Relaxed crystal structures

Ca12Gd5AlTa6O36 (P-1), relaxed in r2SCAN:
{"group": "P-1", "cell": {"a": 8.054, "b": 9.771, "c": 11.365, "alpha": 72.33, "beta": 88.12, "gamma": 66.47}, "sites": [["Al", "1a", 0, 0, 0], ["Gd", "1b", 0, 0, 0.5], ["Gd", "2i", 0.3371, 0.3345, 0.6664], ["Gd", "2i", 0.6672, 0.6668, 0.8361], ["Ta", "1d", 0.5, 0, 0], ["Ta", "1f", 0.5, 0, 0.5], ["Ta", "2i", 0.8334, 0.3292, 0.6699], ["Ta", "2i", 0.8413, 0.3321, 0.161], ["Ca", "2i", 0.89, 0.7087, 0.0593], ["Ca", "2i", 0.2119, 0.0151, 0.7397], ["Ca", "2i", 0.5572, 0.3451, 0.3878], ["Ca", "2i", 0.3601, 0.6944, 0.0641], ["Ca", "2i", 0.7169, 0.0181, 0.747], ["Ca", "2i", 0.0423, 0.3526, 0.4065], ["O", "2i", 0.8779, 0.1389, 0.0964], ["O", "2i", 0.1658, 0.495, 0.7827], ["O", "2i", 0.4989, 0.8251, 0.4423], ["O", "2i", 0.2504, 0.0008, 0.0385], ["O", "2i", 0.5972, 0.3368, 0.7269], ["O", "2i", 0.9318, 0.6647, 0.3817], ["O", "2i", 0.9475, 0.1924, 0.8496], ["O", "2i", 0.2712, 0.5665, 0.5079], ["O", "2i", 0.5938, 0.8974, 0.1785], ["O", "2i", 0.7615, 0.5398, 0.6911], ["O", "2i", 0.0954, 0.8753, 0.3579], ["O", "2i", 0.421, 0.2121, 0.0169], ["O", "2i", 0.8318, 0.442, 0.9836], ["O", "2i", 0.1615, 0.7951, 0.6674], ["O", "2i", 0.5048, 0.1239, 0.3265], ["O", "2i", 0.4275, 0.5956, 0.8586], ["O", "2i", 0.7726, 0.9106, 0.5191], ["O", "2i", 0.111, 0.2465, 0.1763]]}

Ca12Gd5ZrTiTa5O36 (P-1), relaxed in r2SCAN:
{"group": "P-1", "cell": {"a": 8.069, "b": 9.813, "c": 11.412, "alpha": 72.29, "beta": 88.17, "gamma": 66.58}, "sites": [["Ti", "1a", 0, 0, 0], ["Gd", "1b", 0, 0, 0.5], ["Gd", "2i", 0.3373, 0.3323, 0.6672], ["Gd", "2i", 0.6668, 0.6671, 0.8379], ["Zr", "1d", 0.5, 0, 0], ["Ta", "1f", 0.5, 0, 0.5], ["Ta", "2i", 0.8312, 0.3313, 0.6652], ["Ta", "2i", 0.8399, 0.3348, 0.1626], ["Ca", "2i", 0.889, 0.7057, 0.0603], ["Ca", "2i", 0.2148, 0.0162, 0.7354], ["Ca", "2i", 0.5569, 0.344, 0.3865], ["Ca", "2i", 0.3639, 0.6889, 0.067], ["Ca", "2i", 0.7151, 0.018, 0.7444], ["Ca", "2i", 0.0452, 0.3525, 0.4058], ["O", "2i", 0.8688, 0.1417, 0.0987], ["O", "2i", 0.1641, 0.4956, 0.7808], ["O", "2i", 0.4994, 0.8249, 0.4438], ["O", "2i", 0.2351, 0.0036, 0.043], ["O", "2i", 0.5996, 0.3332, 0.726], ["O", "2i", 0.9337, 0.6627, 0.3841], ["O", "2i", 0.949, 0.1945, 0.8494], ["O", "2i", 0.2721, 0.5676, 0.5087], ["O", "2i", 0.5995, 0.8948, 0.1856], ["O", "2i", 0.7612, 0.5375, 0.6919], ["O", "2i", 0.094, 0.876, 0.3571], ["O", "2i", 0.4182, 0.2228, 0.0139], ["O", "2i", 0.831, 0.4398, 0.9849], ["O", "2i", 0.1608, 0.7949, 0.6668], ["O", "2i", 0.5009, 0.1254, 0.327], ["O", "2i", 0.4288, 0.5928, 0.8545], ["O", "2i", 0.7723, 0.912, 0.5171], ["O", "2i", 0.109, 0.2471, 0.1769]]}
